Relaxed surfaces of BeZn2 (P4/mmm)

Miller indices refer to the conventional cell with roughly a = 4.0 Å, c = 2.5 Å. A slab's termination, or an adsorbate's site, needn't be the most stable one. Unless it was free, the lattice is the bulk crystal's, which may come from another functional.

A (100) slab (3 Be and 6 Zn atoms), relaxed in RPBE with the first 5 atoms held:
9
Lattice="2.5455 0 0 0 4.1391 0 0 0 24.2878" pbc="T T F"
Zn 1.273 2.07 5.46
Be 0 0 5.703
Zn 1.273 0 7.757
Be 0 0 9.859
Zn 1.273 2.07 9.859
Zn 1.273 0 11.953
Be 0 0 14.036
Zn 1.273 2.07 14.088
Zn 1.273 0 16.268

A (100) slab with Cl added as an adsorbate (12 Be, 1 Cl and 24 Zn atoms), relaxed in RPBE with the first 20 atoms held:
37
Lattice="5.091 4.1391 0 -5.091 4.1391 0 0 0 24.2878" pbc="T T F"
Zn -1.273 2.07 5.46
Zn 1.273 2.07 5.46
Zn -1.273 6.209 5.46
Zn 1.273 6.209 5.46
Be 0 0 5.703
Be -2.546 4.139 5.703
Be 0 4.139 5.703
Be 2.546 4.139 5.703
Zn -3.818 4.139 7.757
Zn -1.273 4.139 7.757
Zn 1.273 4.139 7.757
Zn 3.818 4.139 7.757
Be 0 0 9.859
Zn -1.273 2.07 9.859
Zn 1.273 2.07 9.859
Be -2.546 4.139 9.859
Be 0 4.139 9.859
Be 2.546 4.139 9.859
Zn -1.273 6.209 9.859
Zn 1.273 6.209 9.859
Zn -3.817 4.135 11.944
Zn -1.272 4.141 11.943
Zn 1.276 4.147 11.915
Zn 3.817 4.134 11.914
Zn -1.277 2.061 13.948
Zn 1.28 2.072 13.952
Be -2.544 4.137 14.012
Be 0.006 4.136 14.034
Be 2.548 4.136 13.966
Zn -1.275 6.211 13.975
Zn 1.28 6.202 13.983
Be -0.002 8.275 14.037
Zn -1.148 4.108 16.087
Zn -3.937 4.158 16.091
Zn 1.331 4.112 16.187
Zn 3.766 4.165 16.19
Cl -2.539 4.129 17.977

A (100) slab with Cl added as an adsorbate (12 Be, 1 Cl and 24 Zn atoms), relaxed in RPBE with the first 20 atoms held:
37
Lattice="5.091 4.1391 0 -5.091 4.1391 0 0 0 24.2878" pbc="T T F"
Zn -1.273 2.07 5.46
Zn 1.273 2.07 5.46
Zn -1.273 6.209 5.46
Zn 1.273 6.209 5.46
Be 0 0 5.703
Be -2.546 4.139 5.703
Be 0 4.139 5.703
Be 2.546 4.139 5.703
Zn -3.818 4.139 7.757
Zn -1.273 4.139 7.757
Zn 1.273 4.139 7.757
Zn 3.818 4.139 7.757
Be 0 0 9.859
Zn -1.273 2.07 9.859
Zn 1.273 2.07 9.859
Be -2.546 4.139 9.859
Be 0 4.139 9.859
Be 2.546 4.139 9.859
Zn -1.273 6.209 9.859
Zn 1.273 6.209 9.859
Zn -1.272 4.139 11.943
Zn 1.273 4.139 11.853
Zn 3.818 4.139 11.943
Zn -3.818 4.139 11.974
Be 0.09 4.139 13.913
Be 2.455 4.139 13.913
Zn -1.273 2.07 13.982
Zn -1.273 6.209 13.982
Zn 1.273 2.077 14.076
Be -2.511 4.139 14.077
Be 5.056 4.139 14.077
Zn 1.273 6.202 14.076
Zn -3.818 4.139 16.06
Zn -1.09 4.139 16.109
Zn 3.636 4.139 16.109
Zn 1.273 4.139 16.858
Cl -3.818 4.139 18.263

A (100) slab with OH added as an adsorbate (12 Be, 1 H, 1 O and 24 Zn atoms), relaxed in RPBE with the first 16 atoms held:
38
Lattice="5.091 4.1391 0 -5.091 4.1391 0 0 0 24.2878" pbc="T T F"
Zn -3.818 4.139 5.544
Zn -1.273 4.139 5.544
Zn 1.273 4.139 5.544
Zn 3.818 4.139 5.544
Zn -1.273 2.07 7.722
Zn 1.273 2.07 7.722
Zn -1.273 6.209 7.722
Zn 1.273 6.209 7.722
Be 0 0 7.776
Be -2.546 4.139 7.776
Be 0 4.139 7.776
Be 2.546 4.139 7.776
Zn -3.818 4.139 9.859
Zn -1.273 4.139 9.859
Zn 1.273 4.139 9.859
Zn 3.818 4.139 9.859
Zn -1.275 2.069 11.9
Be 0.014 4.139 11.9
Be 2.532 4.139 11.9
Zn -1.27 6.208 11.9
Be -5.075 4.142 11.963
Be -2.562 4.142 11.963
Zn 1.273 2.068 12.072
Zn 1.273 6.213 12.096
Zn -1.289 4.131 14.012
Zn 1.273 4.117 13.974
Zn 3.835 4.131 14.012
Zn -3.818 4.205 14.154
Zn 1.273 6.108 15.743
Zn 1.273 2.249 15.899
Be -0.107 4.178 16.08
Be 2.652 4.178 16.08
Zn -1.272 2.103 16.17
Zn -1.274 6.242 16.17
Be -5.035 4.173 16.358
Be -2.602 4.173 16.358
O -3.818 4.158 17.505
H -3.818 3.479 18.201

A (100) slab with OH added as an adsorbate (12 Be, 1 H, 1 O and 24 Zn atoms), relaxed in RPBE with the first 20 atoms held:
38
Lattice="5.091 4.1391 0 -5.091 4.1391 0 0 0 24.2878" pbc="T T F"
Zn -1.273 2.07 5.46
Zn 1.273 2.07 5.46
Zn -1.273 6.209 5.46
Zn 1.273 6.209 5.46
Be 0 0 5.703
Be -2.546 4.139 5.703
Be 0 4.139 5.703
Be 2.546 4.139 5.703
Zn -3.818 4.139 7.757
Zn -1.273 4.139 7.757
Zn 1.273 4.139 7.757
Zn 3.818 4.139 7.757
Be 0 0 9.859
Zn -1.273 2.07 9.859
Zn 1.273 2.07 9.859
Be -2.546 4.139 9.859
Be 0 4.139 9.859
Be 2.546 4.139 9.859
Zn -1.273 6.209 9.859
Zn 1.273 6.209 9.859
Zn -3.821 4.132 11.936
Zn -1.27 4.132 11.936
Zn 1.277 4.143 11.926
Zn 3.814 4.143 11.926
Zn -1.279 2.065 14.013
Zn 1.279 2.076 13.997
Be -5.076 4.14 14.045
Be -2.546 4.138 13.984
Be -0.015 4.14 14.045
Be 2.546 4.141 13.984
Zn -1.279 6.215 13.997
Zn 1.279 6.205 14.013
Zn -3.983 4.14 16.147
Zn -1.108 4.14 16.147
Zn 1.336 4.131 16.209
Zn 3.755 4.131 16.209
O -2.546 4.024 17.501
H -2.546 4.738 18.162

A (100) slab with OH added as an adsorbate (12 Be, 1 H, 1 O and 24 Zn atoms), relaxed in RPBE with the first 16 atoms held:
38
Lattice="5.091 4.1391 0 -5.091 4.1391 0 0 0 24.2878" pbc="T T F"
Zn -3.818 4.139 5.544
Zn -1.273 4.139 5.544
Zn 1.273 4.139 5.544
Zn 3.818 4.139 5.544
Zn -1.273 2.07 7.722
Zn 1.273 2.07 7.722
Zn -1.273 6.209 7.722
Zn 1.273 6.209 7.722
Be 0 0 7.776
Be -2.546 4.139 7.776
Be 0 4.139 7.776
Be 2.546 4.139 7.776
Zn -3.818 4.139 9.859
Zn -1.273 4.139 9.859
Zn 1.273 4.139 9.859
Zn 3.818 4.139 9.859
Zn -1.275 2.073 11.95
Be -2.568 4.139 11.912
Be -0.006 4.139 11.915
Be 2.573 4.139 11.918
Zn -1.275 6.206 11.95
Zn 1.273 2.072 11.954
Be 5.087 4.139 12.025
Zn 1.273 6.206 11.954
Zn 1.274 4.139 13.946
Zn -1.279 4.139 13.958
Zn -3.826 4.139 14.125
Zn 3.831 4.139 14.157
Be -2.436 4.139 16.037
Be 0.006 4.139 16.026
Be 2.407 4.139 16.025
Zn 1.294 2.085 16.128
Zn 1.294 6.193 16.128
Zn -1.276 2.075 16.154
Zn -1.276 6.203 16.154
Be -5.003 4.139 16.665
O 4.939 4.139 18.149
H -4.512 4.139 18.781

A (100) slab (12 Be and 24 Zn atoms), relaxed in RPBE with the first 16 atoms held:
36
Lattice="5.091 4.1391 0 -5.091 4.1391 0 0 0 24.2878" pbc="T T F"
Zn -3.818 4.139 5.544
Zn -1.273 4.139 5.544
Zn 1.273 4.139 5.544
Zn 3.818 4.139 5.544
Zn -1.273 2.07 7.722
Zn 1.273 2.07 7.722
Zn -1.273 6.209 7.722
Zn 1.273 6.209 7.722
Be 0 0 7.776
Be -2.546 4.139 7.776
Be 0 4.139 7.776
Be 2.546 4.139 7.776
Zn -3.818 4.139 9.859
Zn -1.273 4.139 9.859
Zn 1.273 4.139 9.859
Zn 3.818 4.139 9.859
Be 0.001 0 11.943
Zn -1.273 2.07 11.923
Zn 1.273 2.07 11.916
Be -2.546 4.139 11.943
Be 0.001 4.14 11.943
Be 2.545 4.14 11.943
Zn -1.272 6.209 11.923
Zn 1.273 6.209 11.935
Zn -1.273 4.14 14.038
Zn 1.273 4.123 14.041
Zn 3.818 4.14 14.038
Zn -3.818 4.156 14.041
Be -2.542 4.14 16.099
Be -0.003 4.14 16.1
Be 2.549 4.14 16.1
Be 5.088 4.14 16.099
Zn -1.271 2.07 16.333
Zn 1.273 2.07 16.339
Zn -1.274 6.209 16.333
Zn 1.273 6.21 16.326
